Relaxed structures from a DFT study of Ge on Al's site next to Si on Al's site in Al2O3 (R-3c)

They can include metastable forms, forms that only their symmetry keeps from distorting, and reference structures, such as a clean host or a free molecule. Many lattices were held, and may come from another functional. Learned potentials proposed many of the starting structures, and made any amorphous part.

A supercell with the defect (74 Al, 1 Ge, 114 O and 1 Si atoms), relaxed in r2SCAN:
190
Lattice="4.7596 10.9917 -4.3321 7.1393 -9.6178 -4.3321 -11.8989 -1.374 -4.3321" pbc="T T T"
Al -0.007 0.02 -11.092
Al -0.017 -2.747 -10.589
Al -2.372 1.358 -10.589
Al 2.377 1.366 -10.592
O -3.114 -5.358 -9.76
O -0.925 -4.142 -9.781
O 1.437 -0.018 -9.76
O 6.221 0.004 -9.757
O -0.71 1.269 -9.782
O 1.633 -2.851 -9.749
O -3.075 -2.773 -9.721
O -0.82 -1.277 -9.721
O 4.03 -1.257 -9.75
O -3.244 -0.073 -9.721
O 4.026 1.262 -9.749
O -3.107 2.84 -9.75
O 1.651 2.836 -9.744
O -0.929 4.112 -9.749
O -3.128 5.361 -9.741
Al -4.764 -5.497 -8.903
Al 0 -5.492 -8.91
Al 2.382 -1.378 -8.903
Al 7.137 -1.369 -8.91
Al -0.004 2.745 -8.91
Al 4.754 2.747 -8.906
Al -4.758 2.751 -8.903
Al -2.418 6.853 -8.905
Si -2.379 -1.374 -8.789
Al -4.759 -8.241 -8.427
Al -2.379 -4.139 -8.442
Al 2.379 -4.117 -8.42
Al -4.775 0.007 -8.442
Al 0.015 0.009 -8.442
Al 4.756 -0.002 -8.427
Al 9.519 0 -8.437
Al -2.384 4.118 -8.42
Al 2.372 4.096 -8.422
Al -4.771 8.251 -8.414
O -1.606 -2.635 -7.725
O -3.858 -1.414 -7.726
O -1.674 -0.074 -7.727
O -3.835 -9.615 -7.591
O -6.41 -8.363 -7.588
O -1.657 -8.354 -7.58
O -4.031 -6.764 -7.585
O 0.719 -6.749 -7.575
O -6.22 -5.509 -7.59
O -1.466 -5.494 -7.583
O 3.301 -5.48 -7.565
O -4.034 -4.249 -7.601
O 0.725 -4.231 -7.591
O 5.499 -4.226 -7.58
O -6.406 -2.635 -7.591
O 3.121 -2.632 -7.589
O 7.883 -2.623 -7.566
O 0.937 -1.37 -7.601
O 5.688 -1.371 -7.588
O 10.437 -1.374 -7.592
O -6.404 -0.106 -7.583
O 3.113 -0.11 -7.585
O 7.871 -0.109 -7.591
O -4.042 1.496 -7.601
O 0.731 1.477 -7.583
O 5.485 1.485 -7.591
O 10.25 1.481 -7.592
O -1.458 2.743 -7.59
O 3.303 2.742 -7.58
O 8.067 2.728 -7.566
O -6.221 2.751 -7.585
O -4.041 4.019 -7.59
O 0.725 3.997 -7.575
O 5.489 4.006 -7.573
O -6.417 5.611 -7.588
O -1.664 5.598 -7.565
O 3.109 5.592 -7.583
O -3.849 6.875 -7.58
O -6.43 8.137 -7.566
O -1.662 8.13 -7.577
O -4.034 9.731 -7.574
O 0.91 6.838 -7.53
Al -4.756 -2.769 -6.757
Al 9.54 -2.753 -6.759
Al 0.016 -2.735 -6.757
Al -2.399 1.38 -6.757
Al 7.125 1.357 -6.759
Al -7.139 -6.881 -6.738
Al -2.387 -6.873 -6.735
Al 2.369 -6.851 -6.722
Al 4.769 -2.743 -6.738
Al -7.138 1.382 -6.735
Al 2.386 1.368 -6.735
Al -4.768 5.501 -6.738
Al -0.01 5.476 -6.722
Al 4.759 5.492 -6.738
Al -2.382 9.62 -6.738
Al 2.383 -9.604 -6.253
Al -0.006 -5.488 -6.26
Al 4.764 -5.499 -6.255
Al -7.129 -1.373 -6.26
Al 7.149 -1.36 -6.256
Al -0.004 2.738 -6.26
Al 4.768 2.748 -6.26
Al -9.524 2.754 -6.26
Al -2.38 6.875 -6.255
Al 2.366 6.865 -6.253
Al 7.135 6.866 -6.255
Al -4.774 -5.498 -6.248
Al 2.388 -1.386 -6.248
Al -4.753 2.761 -6.248
Ge -2.38 -1.375 -5.872
O 4.035 -9.73 -5.422
O 1.645 -8.135 -5.396
O 6.413 -8.139 -5.425
O -0.923 -6.871 -5.415
O 3.839 -6.867 -5.4
O -3.118 -5.659 -5.406
O 1.646 -5.617 -5.409
O 6.416 -5.61 -5.417
O -5.584 -4.054 -5.429
O -0.743 -3.994 -5.44
O 4.06 -4.016 -5.409
O -3.47 -3.028 -5.381
O 1.544 -2.81 -5.429
O -8.067 -2.739 -5.408
O 6.234 -2.737 -5.418
O -10.247 -1.48 -5.396
O -5.466 -1.482 -5.44
O -0.402 -1.494 -5.381
O 4.042 -1.487 -5.417
O -7.868 0.112 -5.415
O 1.7 0.128 -5.407
O 6.395 0.123 -5.449
O -3.267 0.399 -5.381
O -10.439 1.378 -5.417
O -5.722 1.408 -5.406
O -0.93 1.352 -5.44
O 3.857 1.385 -5.412
O -7.888 2.648 -5.411
O 1.652 2.636 -5.415
O 6.436 2.627 -5.428
O -3.098 2.742 -5.429
O -5.493 4.244 -5.417
O -0.718 4.233 -5.409
O 4.033 4.229 -5.417
O -3.312 5.523 -5.409
O 1.463 5.492 -5.397
O 6.213 5.491 -5.417
O -0.732 6.757 -5.4
O 4.025 6.759 -5.425
O 1.65 8.358 -5.422
O 6.413 8.352 -5.4
O 3.835 9.614 -5.422
Al 4.765 -8.244 -4.578
Al -2.378 -4.189 -4.554
Al 2.413 -4.148 -4.573
Al -9.517 0.004 -4.574
Al -4.818 0.031 -4.554
Al 0.056 0.034 -4.554
Al 4.763 -0.003 -4.578
Al 2.383 4.117 -4.574
Al -2.374 4.163 -4.573
Al 4.757 8.239 -4.578
Al 2.379 -6.885 -4.082
Al -4.786 -2.804 -4.087
Al 4.765 -2.751 -4.088
Al 0.062 -2.744 -4.087
Al -7.158 1.393 -4.09
Al -2.415 1.425 -4.087
Al 2.406 1.379 -4.09
Al 0.013 5.502 -4.082
Al 4.762 5.493 -4.094
O -1.649 -2.855 -3.285
O -4.028 -1.267 -3.285
O -6.23 0.007 -3.251
O -1.463 -0.001 -3.285
O 0.741 1.269 -3.251
O 3.111 5.38 -3.259
O 3.11 -5.398 -3.248
O 0.93 -4.131 -3.245
O 3.123 -2.867 -3.233
O 0.762 -1.257 -3.198
O 3.315 0.003 -3.243
O -4.052 1.288 -3.197
O -1.647 2.87 -3.245
O 3.113 2.863 -3.248
O 0.925 4.124 -3.241
Al -2.38 -1.374 -2.426
Al 2.402 -1.374 -2.39
Al 0.003 2.748 -2.406
Al 0.011 -0.011 -1.921
